Relaxed crystal structures

Ba2SrF6 (P-3m1), relaxed in r2SCAN:
{"group": "P-3m1", "cell": {"a": 4.291, "c": 10.499}, "sites": [["Sr", "1a", 0, 0, 0], ["Ba", "2d", "1/3", "2/3", 0.3261], ["F", "2c", 0, 0, 0.236], ["F", "2d", "1/3", "2/3", 0.0716], ["F", "2d", "1/3", "2/3", 0.5844]]}

Ba2BeF6 (C2/c), relaxed in r2SCAN:
{"group": "C2/c", "cell": {"a": 15.147, "b": 4.508, "c": 8.74, "beta": 106.71}, "sites": [["Ba", "8f", 0.1499, 0.4771, 0.0764], ["Be", "4e", 0, 0.0266, 0.25], ["F", "8f", 0.2453, 0.9748, 0.1215], ["F", "8f", 0.9949, 0.2346, 0.1051], ["F", "8f", 0.0889, 0.837, 0.287]]}

Ba2CaF6 (Immm), relaxed in r2SCAN:
{"group": "Immm", "cell": {"a": 4.217, "b": 12.498, "c": 5.993}, "sites": [["Ca", "2a", 0, 0, 0], ["Ba", "4g", 0, 0.3368, 0], ["F", "4j", 0.5, 0, 0.222], ["F", "8l", 0, 0.1537, 0.2346]]}

Ba2(BF4)F3 (I-4m2), relaxed in PBEsol:
{"group": "I-4m2", "cell": {"a": 4.824, "c": 14.047}, "sites": [["Ba", "4e", 0, 0, 0.3366], ["B", "2a", 0, 0, 0], ["F", "2b", 0, 0, 0.5], ["F", "2c", 0, 0.5, 0.25], ["F", "2d", 0, 0.5, 0.75], ["F", "8i", 0.232, 0, 0.0607]]}

CsBa2F5 (Imm2), relaxed in r2SCAN:
{"group": "Imm2", "cell": {"a": 4.291, "b": 13.999, "c": 6.412}, "sites": [["Cs", "2a", 0, 0, 0], ["Ba", "4d", 0, 0.3207, -0.0501], ["F", "2b", 0.5, 0, 0.3295], ["F", "4d", 0, 0.1804, 0.2165], ["F", "4d", 0, 0.1663, 0.7014]]}

Ba3Sr2F10 (R-3m), relaxed in r2SCAN:
{"group": "R-3m", "cell": {"a": 4.272, "c": 52.252}, "sites": [["Ba", "3a", 0, 0, 0], ["Ba", "6c", 0, 0, 0.4034], ["Sr", "6c", 0, 0, 0.1975], ["F", "6c", 0, 0, 0.0518], ["F", "6c", 0, 0, 0.1504], ["F", "6c", 0, 0, 0.245], ["F", "6c", 0, 0, 0.3515], ["F", "6c", 0, 0, 0.4547]]}

Ba2LaF7 (P63/mmc), relaxed in r2SCAN:
{"group": "P6_3/mmc", "cell": {"a": 4.228, "c": 22.231}, "sites": [["La", "2b", 0, 0, 0.25], ["Ba", "4f", "1/3", "2/3", 0.0839], ["F", "2d", "1/3", "2/3", 0.75], ["F", "4e", 0, 0, 0.1353], ["F", "4f", "1/3", "2/3", 0.1964], ["F", "4f", "1/3", "2/3", 0.9595]]}

Ba3Sr2F10 (R-3m), relaxed in PBEsol:
{"group": "R-3m", "cell": {"a": 4.239, "c": 51.842}, "sites": [["Ba", "3a", 0, 0, 0], ["Ba", "6c", 0, 0, 0.4032], ["Sr", "6c", 0, 0, 0.1976], ["F", "6c", 0, 0, 0.0518], ["F", "6c", 0, 0, 0.1504], ["F", "6c", 0, 0, 0.2453], ["F", "6c", 0, 0, 0.3514], ["F", "6c", 0, 0, 0.4544]]}
